Relaxed surfaces of TiSSeSi2P2 (Pnma)

Miller indices refer to the conventional cell with roughly a = 28.5 Å, b = 3.5 Å, c = 6.1 Å. A slab's termination, or an adsorbate's site, needn't be the most stable one. Unless it was free, the lattice is the bulk crystal's, which may come from another functional.

A (100) slab (8 P, 4 S, 4 Se, 8 Si and 4 Ti atoms), relaxed in r2SCAN with the first 22 atoms held:
28
Lattice="3.5091 0 0 0 6.0795 0 0 0 39.9689" pbc="T T F"
P 0.877 1.541 6.099
P 2.632 4.582 6.101
Si 2.632 2.555 7.101
Si 0.877 5.595 7.104
Si 2.632 2.555 9.467
Si 0.877 5.595 9.472
P 0.877 1.544 10.472
P 2.632 4.579 10.472
Se 0.877 5.584 13.929
S 2.632 2.52 14.1
Ti 0.877 1.56 15.449
Ti 2.632 4.519 15.486
S 0.877 3.559 16.835
Se 2.632 0.496 17.006
P 0.877 1.5 20.463
P 2.632 4.536 20.463
Si 2.632 0.484 21.463
Si 0.877 3.525 21.467
Si 2.632 0.485 23.83
Si 0.877 3.524 23.835
P 0.877 1.496 24.835
P 2.632 4.54 24.835
Se 0.877 3.535 28.292
S 2.632 0.52 28.46
Ti 0.877 1.479 29.81
Ti 2.632 4.6 29.848
S 0.877 5.561 31.194
Se 2.632 2.543 31.369

A (100) slab with H2O added as an adsorbate (2 H, 1 O, 16 P, 8 S, 8 Se, 16 Si and 8 Ti atoms), relaxed in r2SCAN with the first 44 atoms held:
59
Lattice="-7.0182 0 0 -3.5091 -6.0795 0 0 0 39.9689" pbc="T T F"
P -6.141 -4.538 6.099
P -2.632 -4.538 6.099
P -4.386 -1.497 6.101
P -0.877 -1.497 6.101
Si -7.895 -3.525 7.101
Si -4.386 -3.525 7.101
Si -6.141 -0.484 7.104
Si -2.632 -0.484 7.104
Si -7.895 -3.525 9.467
Si -4.386 -3.525 9.467
Si -6.141 -0.484 9.472
Si -2.632 -0.484 9.472
P -6.141 -4.536 10.472
P -2.632 -4.536 10.472
P -4.386 -1.5 10.472
P -0.877 -1.5 10.472
Se -6.141 -0.496 13.929
Se -2.632 -0.496 13.929
S -7.895 -3.559 14.1
S -4.386 -3.559 14.1
Ti -6.141 -4.519 15.449
Ti -2.632 -4.519 15.449
Ti -7.895 -1.56 15.486
Ti -4.386 -1.56 15.486
S -6.141 -2.52 16.835
S -2.632 -2.52 16.835
Se -7.895 -5.584 17.006
Se -4.386 -5.584 17.006
P -9.65 -4.579 20.463
P -6.141 -4.579 20.463
P -7.895 -1.544 20.463
P -4.386 -1.544 20.463
Si -7.895 -5.595 21.463
Si -4.386 -5.595 21.463
Si -6.141 -2.555 21.467
Si -2.632 -2.555 21.467
Si -7.895 -5.595 23.83
Si -4.386 -5.595 23.83
Si -6.141 -2.555 23.835
Si -2.632 -2.555 23.835
P -9.65 -4.583 24.835
P -6.141 -4.583 24.835
P -7.895 -1.54 24.835
P -4.386 -1.54 24.835
Se -2.626 -2.562 28.288
Se -6.14 -2.513 28.279
S -7.893 -5.561 28.458
S -4.396 -5.559 28.452
Ti -6.126 -4.66 29.794
Ti -2.628 -4.529 29.821
Ti -7.87 -1.486 29.842
Ti -4.44 -1.475 29.842
S -6.143 -0.536 31.2
S -2.632 -0.497 31.196
Se -7.913 -3.528 31.368
Se -4.387 -3.534 31.364
H -2.657 -1.509 33.659
O -2.764 -2.282 34.223
H -1.906 -2.389 34.644

A (100) slab with H2O added as an adsorbate (2 H, 1 O, 16 P, 8 S, 8 Se, 16 Si and 8 Ti atoms), relaxed in r2SCAN with the first 44 atoms held:
59
Lattice="-7.0182 0 0 -3.5091 -6.0795 0 0 0 39.9689" pbc="T T F"
Se -7.895 -3.536 6.1
Se -4.386 -3.536 6.1
S -6.141 -0.518 6.275
S -2.632 -0.518 6.275
Ti -4.386 -1.48 7.621
Ti -0.877 -1.48 7.621
Ti -9.65 -4.601 7.659
Ti -6.141 -4.601 7.659
S -7.895 -5.56 9.009
S -4.386 -5.56 9.009
Se -6.141 -2.544 9.177
Se -2.632 -2.544 9.177
P -9.65 -4.583 12.634
P -6.141 -4.583 12.634
P -7.895 -1.54 12.634
P -4.386 -1.54 12.634
Si -7.895 -5.595 13.639
Si -4.386 -5.595 13.639
Si -6.141 -2.555 13.634
Si -2.632 -2.555 13.634
Si -7.895 -5.595 16.006
Si -4.386 -5.595 16.006
Si -6.141 -2.555 16.001
Si -2.632 -2.555 16.001
P -9.65 -4.579 17.006
P -6.141 -4.579 17.006
P -7.895 -1.544 17.006
P -4.386 -1.544 17.006
Se -7.895 -5.584 20.463
Se -4.386 -5.584 20.463
S -6.141 -2.52 20.634
S -2.632 -2.52 20.634
Ti -6.141 -4.519 22.02
Ti -2.632 -4.519 22.02
Ti -7.895 -1.56 21.983
Ti -4.386 -1.56 21.983
S -7.895 -3.559 23.369
S -4.386 -3.559 23.369
Se -6.141 -0.496 23.54
Se -2.632 -0.496 23.54
P -6.141 -4.536 26.997
P -2.632 -4.536 26.997
P -4.386 -1.5 26.997
P -0.877 -1.5 26.997
Si -7.895 -3.525 28.001
Si -4.387 -3.525 28.004
Si -6.14 -0.484 27.998
Si -2.632 -0.484 27.995
Si -7.896 -3.529 30.367
Si -4.388 -3.519 30.372
Si -6.133 -0.482 30.367
Si -2.644 -0.478 30.358
P -0.884 -1.493 31.347
P -6.142 -4.537 31.374
P -2.633 -4.536 31.372
P -4.384 -1.494 31.378
H -7.056 -1.82 33.917
O -6.272 -2.063 34.422
H -6.555 -2.811 34.954
